Relaxed surfaces of LaP (Fm-3m)

Miller indices refer to the conventional cell with roughly a = 6.1 Å. A slab's termination, or an adsorbate's site, needn't be the most stable one. Unless it was free, the lattice is the bulk crystal's, which may come from another functional.

A (100) slab (3 La and 3 P atoms), relaxed in RPBE:
6
Lattice="4.3139 0 0 0 4.3139 0 0 0 21.7408" pbc="T T F"
La 0 0 7.914
P 2.157 2.157 7.868
P 0 0 10.87
La 2.157 2.157 10.87
La 0 0 13.827
P 2.157 2.157 13.873

A (100) slab with H added as an adsorbate (1 H, 6 La and 6 P atoms), relaxed in RPBE with the first 8 atoms held:
13
Lattice="4.3139 4.3139 0 -4.3139 4.3139 0 0 0 21.7408" pbc="T T F"
P -2.157 2.157 6.618
P 2.157 2.157 6.618
La 0 0 6.664
La 0 4.314 6.664
P 0 0 9.62
La -2.157 2.157 9.62
La 2.157 2.157 9.62
P 0 4.314 9.62
La -0.054 4.333 12.532
La 4.26 4.295 12.532
P 2.035 2.157 12.718
P 2.096 6.471 12.669
H -1.211 6.471 13.739

A (100) slab with H added as an adsorbate (1 H, 6 La and 6 P atoms), relaxed in RPBE with the first 8 atoms held:
13
Lattice="4.3139 4.3139 0 -4.3139 4.3139 0 0 0 21.7408" pbc="T T F"
P -2.157 2.157 6.618
P 2.157 2.157 6.618
La 0 0 6.664
La 0 4.314 6.664
P 0 0 9.62
La -2.157 2.157 9.62
La 2.157 2.157 9.62
P 0 4.314 9.62
La 0 0 12.505
La 0 4.314 12.505
P -2.157 2.157 12.68
P 2.157 2.157 12.724
H 2.157 2.157 14.169

A (100) slab with H added as an adsorbate (1 H, 6 La and 6 P atoms), relaxed in RPBE with the first 8 atoms held:
13
Lattice="4.3139 4.3139 0 -4.3139 4.3139 0 0 0 21.7408" pbc="T T F"
P -2.157 2.157 6.618
P 2.157 2.157 6.618
La 0 0 6.664
La 0 4.314 6.664
P 0 0 9.62
La -2.157 2.157 9.62
La 2.157 2.157 9.62
P 0 4.314 9.62
La -0.034 4.28 12.51
La 4.27 4.27 12.522
P 2.098 2.098 12.718
P 2.118 6.432 12.677
H 2.561 2.561 14.016
